Relaxed point defects in Ti3Mo2Ge3 (P63/mcm)

Each is one defect in a periodic cell, named by the atoms that it adds and removes. Nearby atoms may have rearranged, and its site needn't be the most stable one. Unless it was free, the lattice is the bulk crystal's, which may come from another functional.

One Ti vacancy (Ge36Mo24Ti35), relaxed in r2SCAN:
95
Lattice="0 0 -10.3541 0 -13.0242 0 -11.2793 6.5121 0" pbc="T T T"
Mo -11.258 -2.188 -10.335
Mo -11.258 2.188 -10.335
Ti -1.011 -11.357 -9.06
Ge -2.323 -9.004 -9.06
Ti -4.727 -8.115 -9.06
Ge -6.758 -6.512 -9.06
Ti -1.775 -6.512 -9.06
Ti -4.727 -4.909 -9.06
Ge -9.832 -4.288 -9.06
Ge -2.323 -4.021 -9.06
Ge -6.077 -2.522 -9.06
Ti -8.545 -1.793 -9.06
Ti -1.011 -1.667 -9.06
Ge -10.365 0 -9.06
Ti -5.666 0 -9.06
Ge -2.947 0 -9.06
Ti -8.545 1.793 -9.06
Ge -6.077 2.522 -9.06
Ge -9.832 4.288 -9.06
Mo -3.77 -10.843 -7.762
Mo -7.524 -4.333 -7.759
Mo -11.258 -2.188 -7.785
Mo -3.77 -2.181 -7.762
Mo -11.258 2.188 -7.785
Mo -7.524 4.333 -7.759
Ge -1.459 -10.507 -6.471
Ge -5.203 -9 -6.47
Ti -2.79 -8.144 -6.467
Ge -8.419 -6.512 -6.505
Ti -5.738 -6.512 -6.514
Ge -0.815 -6.512 -6.484
Ti -10.344 -4.867 -6.459
Ti -2.79 -4.88 -6.467
Ge -5.203 -4.024 -6.47
Ge -8.973 -2.527 -6.46
Ge -1.459 -2.518 -6.471
Ti -6.557 -1.696 -6.476
Ti -9.374 0 -6.463
Ge -4.64 0 -6.476
Ti -1.927 0 -6.481
Ti -6.557 1.696 -6.476
Ge -8.973 2.527 -6.46
Ti -10.344 4.867 -6.459
Mo -7.522 -8.666 -5.172
Mo -7.522 -4.358 -5.172
Mo -11.272 -2.174 -5.178
Mo -3.771 -2.177 -5.177
Mo -11.272 2.174 -5.178
Mo -3.771 2.177 -5.177
Ti -0.963 -11.37 -3.883
Ge -2.304 -9.021 -3.883
Ti -4.705 -8.16 -3.883
Ti -9.33 -6.512 -3.883
Ge -6.645 -6.512 -3.883
Ti -1.806 -6.512 -3.883
Ti -4.705 -4.864 -3.883
Ge -9.834 -4.014 -3.883
Ge -2.304 -4.003 -3.883
Ge -6.073 -2.522 -3.883
Ti -8.479 -1.686 -3.883
Ti -0.963 -1.654 -3.883
Ge -10.395 0 -3.883
Ti -5.625 0 -3.883
Ge -2.917 0 -3.883
Ti -8.479 1.686 -3.883
Ge -6.073 2.522 -3.883
Ge -9.834 4.014 -3.883
Mo -7.522 -8.666 -2.594
Mo -7.522 -4.358 -2.594
Mo -11.272 -2.174 -2.588
Mo -3.771 -2.177 -2.588
Mo -11.272 2.174 -2.588
Mo -3.771 2.177 -2.588
Ge -1.459 -10.507 -1.295
Ge -5.203 -9 -1.295
Ti -2.79 -8.144 -1.298
Ge -8.419 -6.512 -1.261
Ti -5.738 -6.512 -1.251
Ge -0.815 -6.512 -1.281
Ti -10.344 -4.867 -1.307
Ti -2.79 -4.88 -1.298
Ge -5.203 -4.024 -1.295
Ge -8.973 -2.527 -1.305
Ge -1.459 -2.518 -1.295
Ti -6.557 -1.696 -1.289
Ti -9.374 0 -1.302
Ge -4.64 0 -1.289
Ti -1.927 0 -1.284
Ti -6.557 1.696 -1.289
Ge -8.973 2.527 -1.305
Ti -10.344 4.867 -1.307
Mo -3.77 -10.843 -0.003
Mo -7.524 -4.333 -0.007
Mo -3.77 -2.181 -0.003
Mo -7.524 4.333 -0.007

One Mo vacancy (Ge36Mo23Ti36), relaxed in r2SCAN:
95
Lattice="0 0 -10.3541 0 -13.0242 0 -11.2793 6.5121 0" pbc="T T T"
Mo -3.76 -2.171 -10.348
Ge -2.23 -9.028 -9.095
Ti -4.681 -8.167 -9.053
Ti -9.386 -6.483 -9.053
Ge -6.658 -6.512 -9.07
Ti -4.707 -4.863 -9.064
Ge -2.299 -4 -9.059
Ge -9.865 -3.93 -9.095
Ge -6.074 -2.521 -9.059
Ti -0.955 -1.645 -9.064
Ge -10.463 -0.067 -9.095
Ti -5.617 -0.004 -9.064
Ge -2.906 0.009 -9.059
Ti -8.492 1.625 -9.053
Ge -6.07 2.51 -9.07
Ge -9.83 4.002 -9.07
Ti -0.945 -11.382 -9.012
Ti -1.865 -6.515 -9.012
Ti -8.469 -1.64 -9.012
Mo -3.76 -10.839 -7.764
Mo 0 -8.683 -7.829
Mo -7.532 -4.349 -7.764
Mo -3.76 -2.171 -7.76
Mo -11.266 2.164 -7.764
Mo -7.52 4.341 -7.768
Ge -1.443 -10.503 -6.461
Ge -5.211 -9.023 -6.472
Ti -2.81 -8.171 -6.478
Ge -8.379 -6.513 -6.472
Ti -5.681 -6.516 -6.483
Ge -0.855 -6.523 -6.461
Ti -10.317 -4.86 -6.478
Ti -2.785 -4.841 -6.472
Ge -5.203 -4.011 -6.474
Ge -8.981 -2.511 -6.461
Ge -1.444 -2.501 -6.474
Ti -6.56 -1.68 -6.472
Ti -9.431 0.007 -6.478
Ge -4.632 0 -6.474
Ti -1.935 0.009 -6.472
Ti -6.562 1.666 -6.483
Ge -8.968 2.512 -6.472
Ti -10.315 4.85 -6.483
Mo 0 -8.683 -5.177
Mo -7.513 -4.345 -5.177
Mo 0 -4.334 -5.177
Mo -3.76 -2.171 -5.177
Mo -3.766 2.167 -5.177
Mo -7.52 4.341 -5.178
Ti -0.962 -11.372 -3.876
Ge -2.298 -9.023 -3.894
Ti -4.719 -8.192 -3.882
Ti -9.345 -6.503 -3.882
Ge -6.647 -6.512 -3.88
Ti -1.848 -6.505 -3.876
Ti -4.717 -4.846 -3.871
Ge -9.836 -3.991 -3.894
Ge -2.311 -4 -3.882
Ge -6.068 -2.511 -3.882
Ti -8.469 -1.659 -3.876
Ti -0.964 -1.662 -3.871
Ge -10.425 -0.011 -3.894
Ti -5.598 -0.004 -3.871
Ge -2.9 -0.001 -3.882
Ti -8.495 1.671 -3.882
Ge -6.076 2.501 -3.88
Ge -9.835 4.011 -3.88
Mo -7.519 -4.327 -2.59
Mo -0.013 -4.348 -2.59
Mo -3.76 -2.171 -2.586
Mo -3.747 2.163 -2.59
Mo -7.52 4.341 -2.594
Mo 0 -8.683 -2.525
Ge -1.414 -10.442 -1.259
Ge -5.205 -9.033 -1.295
Ti -2.81 -8.152 -1.342
Ge -0.816 -6.579 -1.259
Ge -8.373 -6.503 -1.295
Ti -5.662 -6.516 -1.29
Ti -10.334 -4.87 -1.342
Ti -2.787 -4.887 -1.301
Ge -5.209 -4.002 -1.284
Ge -9.049 -2.516 -1.259
Ge -1.449 -2.51 -1.284
Ti -6.598 -1.655 -1.301
Ti -9.415 -0.003 -1.342
Ge -4.622 0 -1.284
Ti -1.893 0.03 -1.301
Ti -6.572 1.649 -1.29
Ge -8.98 2.512 -1.295
Ti -10.325 4.867 -1.29
Mo -3.723 -10.832 0
Mo 0 -4.384 0
Mo -7.557 -4.32 0
Mo -7.52 4.341 -0.006

One Ge vacancy (Ge35Mo24Ti36, net moment 1.1 μB), relaxed in r2SCAN:
95
Lattice="0 0 -10.3541 0 -13.0242 0 -11.2793 6.5121 0" pbc="T T T"
Mo -0.005 -8.698 -10.342
Mo -7.5 -4.324 -10.335
Mo -0.005 -4.326 -10.342
Mo -7.5 4.324 -10.335
Ti -1.001 -11.342 -9.06
Ge -2.381 -8.984 -9.06
Ti -4.857 -8.057 -9.06
Ti -8.868 -6.512 -9.06
Ti -1.799 -6.512 -9.06
Ti -4.857 -4.967 -9.06
Ge -9.84 -4.089 -9.06
Ge -2.381 -4.04 -9.06
Ge -6.067 -2.506 -9.06
Ti -8.506 -1.716 -9.06
Ti -1.001 -1.682 -9.06
Ge -10.397 0 -9.06
Ti -5.635 0 -9.06
Ge -2.922 0 -9.06
Ti -8.506 1.716 -9.06
Ge -6.067 2.506 -9.06
Ge -9.84 4.089 -9.06
Mo -0.005 -8.698 -7.778
Mo -7.5 -4.324 -7.785
Mo -0.005 -4.326 -7.778
Mo -3.766 -2.175 -7.761
Mo -3.766 2.175 -7.761
Mo -7.5 4.324 -7.785
Ge -1.447 -10.519 -6.471
Ge -5.209 -9.008 -6.473
Ti -2.803 -8.16 -6.459
Ge -8.311 -6.512 -6.483
Ge -0.847 -6.512 -6.477
Ti -10.319 -4.897 -6.453
Ti -2.803 -4.864 -6.459
Ge -5.209 -4.016 -6.473
Ge -8.981 -2.531 -6.471
Ge -1.447 -2.505 -6.471
Ti -6.568 -1.681 -6.478
Ti -9.413 0 -6.463
Ge -4.644 0 -6.475
Ti -1.944 0 -6.474
Ti -6.568 1.681 -6.478
Ge -8.981 2.531 -6.471
Ti -10.319 4.897 -6.453
Ti -5.656 -6.512 -6.438
Mo -0.004 -8.688 -5.179
Mo -7.512 -4.336 -5.173
Mo -0.004 -4.336 -5.179
Mo -3.766 -2.17 -5.178
Mo -3.766 2.17 -5.178
Mo -7.512 4.336 -5.173
Ti -0.96 -11.374 -3.883
Ge -2.309 -9.029 -3.883
Ti -4.719 -8.187 -3.883
Ti -9.318 -6.512 -3.883
Ge -6.643 -6.512 -3.883
Ti -1.859 -6.512 -3.883
Ti -4.719 -4.837 -3.883
Ge -9.83 -4.007 -3.883
Ge -2.309 -3.995 -3.883
Ge -6.078 -2.506 -3.883
Ti -8.491 -1.66 -3.883
Ti -0.96 -1.65 -3.883
Ge -10.431 0 -3.883
Ti -5.618 0 -3.883
Ge -2.911 0 -3.883
Ti -8.491 1.66 -3.883
Ge -6.078 2.506 -3.883
Ge -9.83 4.007 -3.883
Mo -0.004 -8.688 -2.587
Mo -7.512 -4.336 -2.592
Mo -0.004 -4.336 -2.587
Mo -3.766 -2.17 -2.587
Mo -3.766 2.17 -2.587
Mo -7.512 4.336 -2.592
Ge -1.447 -10.519 -1.295
Ge -5.209 -9.008 -1.293
Ti -2.803 -8.16 -1.307
Ge -8.311 -6.512 -1.282
Ti -5.656 -6.512 -1.327
Ge -0.847 -6.512 -1.289
Ti -10.319 -4.897 -1.313
Ti -2.803 -4.864 -1.307
Ge -5.209 -4.016 -1.293
Ge -8.981 -2.531 -1.294
Ge -1.447 -2.505 -1.295
Ti -6.568 -1.681 -1.287
Ti -9.413 0 -1.303
Ge -4.644 0 -1.291
Ti -1.944 0 -1.292
Ti -6.568 1.681 -1.287
Ge -8.981 2.531 -1.294
Ti -10.319 4.897 -1.313
Mo -3.766 -2.175 -0.005
Mo -3.766 2.175 -0.005
